Relaxed structures: MgI2 on SnSe2

In the stack, the two sheets are strained by up to about 3% to share a cell.

The stack (I26Mg13Se32Sn16), relaxed in r2SCAN+rVV10:
87
Lattice="15.1322 0 0 -7.5661 13.1049 0 0 0 24.2114" pbc="T T F"
Se 0.004 2.181 6.988
Se 3.779 2.179 6.98
Se 7.566 2.181 6.968
Se 11.356 2.183 6.978
Se -1.889 5.46 6.987
Se 1.891 5.46 6.988
Se 5.671 5.463 6.978
Se 9.458 5.465 6.975
Se -3.786 8.736 6.988
Se -0.001 8.735 6.99
Se 3.782 8.74 6.988
Se 7.563 8.741 6.985
Se -5.678 12.009 6.988
Se -1.895 12.006 6.982
Se 1.894 12.011 6.982
Se 5.677 12.014 6.988
Sn 0 -0.001 8.583
Sn 7.57 -0.001 8.564
Sn 11.351 0.001 8.575
Sn -1.892 3.277 8.577
Sn 1.891 3.273 8.579
Sn 5.674 3.271 8.56
Sn 9.457 3.278 8.557
Sn 3.781 6.549 8.578
Sn -3.786 6.555 8.575
Sn -0.001 6.552 8.584
Sn 7.562 6.552 8.567
Sn -1.891 9.828 8.581
Sn 1.893 9.829 8.581
Sn 5.674 9.829 8.581
Sn 9.456 9.829 8.581
Sn -3.782 13.101 8.576
Se 7.559 4.362 10.145
Se 1.899 1.083 10.174
Se 5.688 1.084 10.154
Se 9.464 1.105 10.151
Se 13.242 1.104 10.172
Se -0.002 4.368 10.175
Se 3.784 4.351 10.162
Se 11.338 4.38 10.158
Se -1.897 7.648 10.175
Se 1.892 7.64 10.176
Se 5.664 7.636 10.167
Se 9.44 7.644 10.166
Se -3.779 10.916 10.175
Se 0.013 10.926 10.168
Se 3.787 10.929 10.174
Se 7.561 10.919 10.178
I 9.027 0.489 13.895
I 4.954 1.525 13.887
I 0.887 2.52 13.869
I 11.954 3.523 13.881
I 7.891 4.547 13.908
I 3.813 5.563 13.882
I -0.263 6.555 13.867
I -4.337 7.566 13.878
I 6.725 8.577 13.881
I 2.639 9.567 13.874
I -1.448 10.591 13.875
I -5.52 11.601 13.871
I 5.544 12.586 13.872
Mg 11.368 1.186 15.523
Mg 7.305 2.194 15.546
Mg 3.223 3.195 15.523
Mg -0.85 4.204 15.52
Mg -2.014 8.24 15.521
Mg 0.286 0.164 15.554
Mg 10.215 5.239 15.562
Mg 6.146 6.225 15.559
Mg 2.077 7.211 15.557
Mg 9.034 9.255 15.551
Mg 4.964 10.24 15.553
Mg 0.896 11.225 15.554
Mg -3.211 12.283 15.557
I 2.628 0.846 17.2
I 13.693 1.851 17.197
I 9.626 2.861 17.2
I 5.546 3.869 17.2
I 1.474 4.869 17.196
I -2.592 5.885 17.196
I 8.461 6.9 17.212
I 4.39 7.899 17.21
I 0.309 8.898 17.199
I -3.766 9.915 17.198
I 7.291 10.922 17.21
I 3.223 11.932 17.196
I -0.858 12.936 17.193
